Relaxed crystal structures

ThV2Al20 (Fd-3m), relaxed in r2SCAN:
{"group": "Fd-3m", "origin": 2, "cell": {"a": 14.462}, "sites": [["Th", "8a", 0.125, 0.125, 0.125], ["V", "16d", 0.5, 0.5, 0.5], ["Al", "16c", 0, 0, 0], ["Al", "48f", 0.4879, 0.125, 0.125], ["Al", "96g", 0.0585, 0.0585, 0.3262]]}

ScV2Al20 (Fd-3m), relaxed in r2SCAN:
{"group": "Fd-3m", "origin": 2, "cell": {"a": 14.323}, "sites": [["Sc", "8a", 0.125, 0.125, 0.125], ["V", "16d", 0.5, 0.5, 0.5], ["Al", "16c", 0, 0, 0], ["Al", "48f", 0.4863, 0.125, 0.125], ["Al", "96g", 0.0594, 0.0594, 0.3244]]}

SrV2Al20 (Fd-3m), relaxed in r2SCAN:
{"group": "Fd-3m", "origin": 2, "cell": {"a": 14.499}, "sites": [["Sr", "8a", 0.125, 0.125, 0.125], ["V", "16d", 0.5, 0.5, 0.5], ["Al", "16c", 0, 0, 0], ["Al", "48f", 0.4867, 0.125, 0.125], ["Al", "96g", 0.0585, 0.0585, 0.3267]]}

SrTi2Al20 (Fd-3m), relaxed in r2SCAN:
{"group": "Fd-3m", "origin": 2, "cell": {"a": 14.67}, "sites": [["Sr", "8a", 0.125, 0.125, 0.125], ["Ti", "16d", 0.5, 0.5, 0.5], ["Al", "16c", 0, 0, 0], ["Al", "48f", 0.4869, 0.125, 0.125], ["Al", "96g", 0.0588, 0.0588, 0.3263]]}

ScV2Al20 (Fd-3m), relaxed in BEEF-vdW:
{"group": "Fd-3m", "origin": 2, "cell": {"a": 14.407}, "sites": [["Sc", "8a", 0.125, 0.125, 0.125], ["V", "16d", 0.5, 0.5, 0.5], ["Al", "16c", 0, 0, 0], ["Al", "48f", 0.4858, 0.125, 0.125], ["Al", "96g", 0.0594, 0.0594, 0.3239]]}

BaTi2Al20 (Fd-3m), relaxed in r2SCAN:
{"group": "Fd-3m", "origin": 2, "cell": {"a": 14.751}, "sites": [["Ba", "8a", 0.125, 0.125, 0.125], ["Ti", "16d", 0.5, 0.5, 0.5], ["Al", "16c", 0, 0, 0], ["Al", "48f", 0.4874, 0.125, 0.125], ["Al", "96g", 0.0584, 0.0584, 0.3275]]}

ScMg2Al20 (Cmmm), relaxed in r2SCAN:
{"group": "Cmmm", "cell": {"a": 4.056, "b": 92.822, "c": 4.065}, "sites": [["Mg", "2b", 0.5, 0, 0], ["Mg", "2d", 0, 0, 0.5], ["Sc", "4i", 0, 0.0251, 0], ["Al", "4j", 0, 0.525, 0.5], ["Al", "4j", 0, 0.0471, 0.5], ["Al", "4i", 0, 0.5471, 0], ["Mg", "4i", 0, 0.0691, 0], ["Al", "4j", 0, 0.5697, 0.5], ["Al", "4j", 0, 0.0915, 0.5], ["Al", "4i", 0, 0.5916, 0], ["Al", "4i", 0, 0.1127, 0], ["Al", "4j", 0, 0.6129, 0.5], ["Al", "4j", 0, 0.1338, 0.5], ["Al", "4i", 0, 0.6338, 0], ["Al", "4i", 0, 0.1549, 0], ["Al", "4j", 0, 0.655, 0.5], ["Al", "4j", 0, 0.176, 0.5], ["Al", "4i", 0, 0.6761, 0], ["Al", "4i", 0, 0.1971, 0], ["Al", "4j", 0, 0.6972, 0.5], ["Al", "4j", 0, 0.2183, 0.5], ["Al", "4i", 0, 0.7183, 0], ["Al", "4i", 0, 0.2394, 0], ["Al", "4j", 0, 0.7394, 0.5]]}

CaCuAl9 (P4/nmm), no spin, relaxed in r2SCAN:
{"group": "P4/nmm", "origin": 1, "cell": {"a": 4.016, "c": 23.543}, "sites": [["Ca", "2c", 0, 0.5, 0.4472], ["Cu", "2c", 0, 0.5, 0.5976], ["Al", "2a", 0, 0, 0], ["Al", "2c", 0, 0.5, 0.0834], ["Al", "2c", 0, 0.5, 0.9165], ["Al", "4f", 0, 0, 0.1676], ["Al", "2c", 0, 0.5, 0.2529], ["Al", "2c", 0, 0.5, 0.7479], ["Al", "4f", 0, 0, 0.3377]]}

ScMg2Al20 (Amm2), relaxed in r2SCAN:
{"group": "Amm2", "cell": {"a": 4.024, "b": 4.031, "c": 96.403}, "sites": [["Mg", "2a", 0, 0, 0], ["Al", "2b", 0.5, 0, 0.5062], ["Al", "2b", 0.5, 0, 0.0251], ["Al", "2a", 0, 0, 0.5251], ["Mg", "2a", 0, 0, 0.047], ["Al", "2b", 0.5, 0, 0.5475], ["Al", "2b", 0.5, 0, 0.0688], ["Al", "2a", 0, 0, 0.5689], ["Sc", "2a", 0, 0, 0.0907], ["Al", "2b", 0.5, 0, 0.5908], ["Al", "2b", 0.5, 0, 0.1122], ["Al", "2a", 0, 0, 0.6122], ["Sc", "2a", 0, 0, 0.134], ["Mg", "2b", 0.5, 0, 0.6345], ["Al", "2b", 0.5, 0, 0.1566], ["Al", "2a", 0, 0, 0.6566], ["Mg", "2a", 0, 0, 0.1781], ["Al", "2b", 0.5, 0, 0.678], ["Al", "2b", 0.5, 0, 0.1999], ["Al", "2a", 0, 0, 0.6999], ["Al", "2a", 0, 0, 0.2206], ["Al", "2b", 0.5, 0, 0.7206], ["Al", "2b", 0.5, 0, 0.2412], ["Al", "2a", 0, 0, 0.7412], ["Al", "2a", 0, 0, 0.2619], ["Al", "2b", 0.5, 0, 0.7619], ["Al", "2b", 0.5, 0, 0.2825], ["Al", "2a", 0, 0, 0.7825], ["Al", "2a", 0, 0, 0.3031], ["Al", "2b", 0.5, 0, 0.8032], ["Al", "2b", 0.5, 0, 0.3238], ["Al", "2a", 0, 0, 0.8237], ["Al", "2a", 0, 0, 0.3443], ["Al", "2b", 0.5, 0, 0.8443], ["Al", "2b", 0.5, 0, 0.365], ["Al", "2a", 0, 0, 0.8648], ["Al", "2a", 0, 0, 0.3855], ["Al", "2b", 0.5, 0, 0.8855], ["Al", "2b", 0.5, 0, 0.4062], ["Al", "2a", 0, 0, 0.9058], ["Al", "2a", 0, 0, 0.4267], ["Al", "2b", 0.5, 0, 0.9266], ["Al", "2b", 0.5, 0, 0.4502], ["Al", "2a", 0, 0, 0.9452], ["Al", "2b", 0.5, 0, 0.4789], ["Al", "2a", 0, 0, 0.9712]]}

ScMg2Al20 (Amm2), no spin, relaxed in r2SCAN:
{"group": "Amm2", "cell": {"a": 4.055, "b": 4.069, "c": 92.603}, "sites": [["Mg", "2a", 0, 0, 0], ["Al", "2b", 0.5, 0, 0.4998], ["Al", "2b", 0.5, 0, 0.0222], ["Al", "2a", 0, 0, 0.5223], ["Mg", "2a", 0, 0, 0.0446], ["Al", "2b", 0.5, 0, 0.5444], ["Al", "2b", 0.5, 0, 0.0667], ["Al", "2a", 0, 0, 0.5667], ["Sc", "2a", 0, 0, 0.0891], ["Al", "2b", 0.5, 0, 0.5893], ["Al", "2b", 0.5, 0, 0.1113], ["Al", "2a", 0, 0, 0.6113], ["Sc", "2a", 0, 0, 0.134], ["Mg", "2b", 0.5, 0, 0.6344], ["Al", "2b", 0.5, 0, 0.1574], ["Al", "2a", 0, 0, 0.6573], ["Mg", "2a", 0, 0, 0.1795], ["Al", "2b", 0.5, 0, 0.6795], ["Al", "2b", 0.5, 0, 0.2021], ["Al", "2a", 0, 0, 0.702], ["Al", "2a", 0, 0, 0.2235], ["Al", "2b", 0.5, 0, 0.7235], ["Al", "2b", 0.5, 0, 0.2446], ["Al", "2a", 0, 0, 0.7446], ["Al", "2a", 0, 0, 0.2657], ["Al", "2b", 0.5, 0, 0.7658], ["Al", "2b", 0.5, 0, 0.287], ["Al", "2a", 0, 0, 0.787], ["Al", "2a", 0, 0, 0.3081], ["Al", "2b", 0.5, 0, 0.8082], ["Al", "2b", 0.5, 0, 0.3293], ["Al", "2a", 0, 0, 0.8293], ["Al", "2a", 0, 0, 0.3505], ["Al", "2b", 0.5, 0, 0.8506], ["Al", "2b", 0.5, 0, 0.3717], ["Al", "2a", 0, 0, 0.8718], ["Al", "2a", 0, 0, 0.3929], ["Al", "2b", 0.5, 0, 0.8929], ["Al", "2b", 0.5, 0, 0.414], ["Al", "2a", 0, 0, 0.9141], ["Al", "2a", 0, 0, 0.4352], ["Al", "2b", 0.5, 0, 0.9352], ["Al", "2b", 0.5, 0, 0.4563], ["Al", "2a", 0, 0, 0.9565], ["Al", "2a", 0, 0, 0.4777], ["Al", "2b", 0.5, 0, 0.9776]]}

ScMg2Al20 (Amm2), relaxed in r2SCAN:
{"group": "Amm2", "cell": {"a": 4.052, "b": 4.047, "c": 93.113}, "sites": [["Mg", "2a", 0, 0, 0], ["Al", "2b", 0.5, 0, 0.4998], ["Al", "2b", 0.5, 0, 0.0222], ["Al", "2a", 0, 0, 0.5222], ["Mg", "2a", 0, 0, 0.0445], ["Al", "2b", 0.5, 0, 0.5444], ["Al", "2b", 0.5, 0, 0.0666], ["Al", "2a", 0, 0, 0.5666], ["Sc", "2a", 0, 0, 0.089], ["Al", "2b", 0.5, 0, 0.5892], ["Al", "2b", 0.5, 0, 0.1111], ["Al", "2a", 0, 0, 0.6112], ["Sc", "2a", 0, 0, 0.1337], ["Mg", "2b", 0.5, 0, 0.6342], ["Al", "2b", 0.5, 0, 0.1571], ["Al", "2a", 0, 0, 0.6571], ["Mg", "2a", 0, 0, 0.1792], ["Al", "2b", 0.5, 0, 0.6791], ["Al", "2b", 0.5, 0, 0.2017], ["Al", "2a", 0, 0, 0.7017], ["Al", "2a", 0, 0, 0.223], ["Al", "2b", 0.5, 0, 0.7231], ["Al", "2b", 0.5, 0, 0.2442], ["Al", "2a", 0, 0, 0.7443], ["Al", "2a", 0, 0, 0.2655], ["Al", "2b", 0.5, 0, 0.7655], ["Al", "2b", 0.5, 0, 0.2867], ["Al", "2a", 0, 0, 0.7867], ["Al", "2a", 0, 0, 0.3079], ["Al", "2b", 0.5, 0, 0.808], ["Al", "2b", 0.5, 0, 0.3291], ["Al", "2a", 0, 0, 0.8292], ["Al", "2a", 0, 0, 0.3504], ["Al", "2b", 0.5, 0, 0.8504], ["Al", "2b", 0.5, 0, 0.3716], ["Al", "2a", 0, 0, 0.8717], ["Al", "2a", 0, 0, 0.3928], ["Al", "2b", 0.5, 0, 0.8929], ["Al", "2b", 0.5, 0, 0.414], ["Al", "2a", 0, 0, 0.9141], ["Al", "2a", 0, 0, 0.4353], ["Al", "2b", 0.5, 0, 0.9353], ["Al", "2b", 0.5, 0, 0.4564], ["Al", "2a", 0, 0, 0.9565], ["Al", "2a", 0, 0, 0.4777], ["Al", "2b", 0.5, 0, 0.9777]]}

CaMg2Al20 (P4/nmm), relaxed in r2SCAN:
{"group": "P4/nmm", "origin": 1, "cell": {"a": 4.076, "c": 47.897}, "sites": [["Ca", "2c", 0, 0.5, 0.4734], ["Al", "2c", 0, 0.5, 0.5451], ["Al", "2a", 0, 0, 0], ["Al", "2c", 0, 0.5, 0.0408], ["Al", "2c", 0, 0.5, 0.9593], ["Al", "4f", 0, 0, 0.0816], ["Al", "2c", 0, 0.5, 0.1224], ["Al", "2c", 0, 0.5, 0.8777], ["Al", "4f", 0, 0, 0.1632], ["Al", "2c", 0, 0.5, 0.2041], ["Al", "2c", 0, 0.5, 0.7962], ["Al", "4f", 0, 0, 0.245], ["Mg", "2c", 0, 0.5, 0.2882], ["Al", "2c", 0, 0.5, 0.7122], ["Al", "4f", 0, 0, 0.3313], ["Mg", "2c", 0, 0.5, 0.3746], ["Al", "2c", 0, 0.5, 0.626], ["Al", "4f", 0, 0, 0.418]]}

CaMg2Al20 (Cmcm), relaxed in r2SCAN:
{"group": "Cmcm", "cell": {"a": 4.021, "b": 100.704, "c": 4.043}, "sites": [["Ca", "4c", 0, 0.765, 0.25], ["Al", "4c", 0, 0.21, 0.25], ["Al", "4c", 0, 0.29, 0.25], ["Mg", "4c", 0, 0.8105, 0.25], ["Al", "4c", 0, 0.6898, 0.25], ["Al", "4c", 0, 0.1688, 0.25], ["Al", "4c", 0, 0.3312, 0.25], ["Mg", "4c", 0, 0.8517, 0.25], ["Al", "4c", 0, 0.648, 0.25], ["Al", "4c", 0, 0.1276, 0.25], ["Al", "4c", 0, 0.3724, 0.25], ["Al", "4c", 0, 0.892, 0.25], ["Al", "4c", 0, 0.6078, 0.25], ["Al", "4c", 0, 0.0883, 0.25], ["Al", "4c", 0, 0.4116, 0.25], ["Al", "4c", 0, 0.9313, 0.25], ["Al", "4c", 0, 0.5687, 0.25], ["Al", "4c", 0, 0.0491, 0.25], ["Al", "4c", 0, 0.4509, 0.25], ["Al", "4c", 0, 0.9705, 0.25], ["Al", "4c", 0, 0.5294, 0.25], ["Al", "4c", 0, 0.0098, 0.25], ["Al", "4c", 0, 0.4902, 0.25]]}

CaMg2Al20 (P3m1), relaxed in r2SCAN:
{"group": "P3m1", "cell": {"a": 5.595, "c": 44.228}, "sites": [["Al", "3d", 0.4975, 0.5025, 0], ["Al", "1a", 0, 0, 0.989], ["Mg", "1a", 0, 0, 0.049], ["Al", "1c", "2/3", "1/3", 0.0509], ["Mg", "1b", "1/3", "2/3", 0.0639], ["Al", "3d", 0.8316, 0.1684, 0.1025], ["Ca", "1b", "1/3", "2/3", 0.1404], ["Al", "1a", 0, 0, 0.1545], ["Ca", "1c", "2/3", "1/3", 0.1677], ["Al", "3d", 0.1667, 0.8333, 0.2065], ["Ca", "1c", "2/3", "1/3", 0.2451], ["Al", "1b", "1/3", "2/3", 0.2572], ["Mg", "1a", 0, 0, 0.2711], ["Al", "3d", 0.5019, 0.4981, 0.3074], ["Mg", "1a", 0, 0, 0.3447], ["Al", "1c", "2/3", "1/3", 0.3588], ["Mg", "1b", "1/3", "2/3", 0.3605], ["Al", "3d", 0.8359, 0.1641, 0.4095], ["Al", "1b", "1/3", "2/3", 0.4204], ["Al", "3d", 0.1625, 0.8375, 0.4673], ["Al", "1c", "2/3", "1/3", 0.4634], ["Al", "3d", 0.5007, 0.4993, 0.519], ["Al", "1a", 0, 0, 0.5205], ["Al", "3d", 0.8326, 0.1674, 0.5723], ["Al", "1b", "1/3", "2/3", 0.5715], ["Al", "3d", 0.1678, 0.8322, 0.6246], ["Al", "1c", "2/3", "1/3", 0.6256], ["Al", "3d", 0.4998, 0.5002, 0.6788], ["Mg", "1a", 0, 0, 0.6784], ["Al", "3d", 0.8328, 0.1672, 0.7324], ["Al", "1b", "1/3", "2/3", 0.732], ["Al", "3d", 0.1666, 0.8334, 0.7851], ["Al", "1c", "2/3", "1/3", 0.7849], ["Al", "3d", 0.5005, 0.4995, 0.8374], ["Al", "1a", 0, 0, 0.838], ["Al", "3d", 0.8325, 0.1675, 0.8905], ["Al", "1b", "1/3", "2/3", 0.8891], ["Al", "3d", 0.1709, 0.8291, 0.9421], ["Al", "1c", "2/3", "1/3", 0.946]]}

CaMg2Al20 (Cmcm), relaxed in r2SCAN:
{"group": "Cmcm", "cell": {"a": 4.056, "b": 9.047, "c": 43.693}, "sites": [["Ca", "4c", 0, 0.5571, 0.25], ["Al", "8f", 0, 0.8558, 0.2144], ["Al", "8f", 0, 0.1541, 0.1961], ["Al", "8f", 0, 0.4547, 0.1753], ["Mg", "8f", 0, 0.7535, 0.1531], ["Al", "8f", 0, 0.055, 0.1318], ["Al", "8f", 0, 0.3575, 0.1111], ["Al", "8f", 0, 0.6538, 0.0904], ["Al", "8f", 0, 0.9527, 0.0705], ["Al", "8f", 0, 0.2523, 0.0501], ["Al", "8f", 0, 0.551, 0.03], ["Al", "8f", 0, 0.8508, 0.01]]}
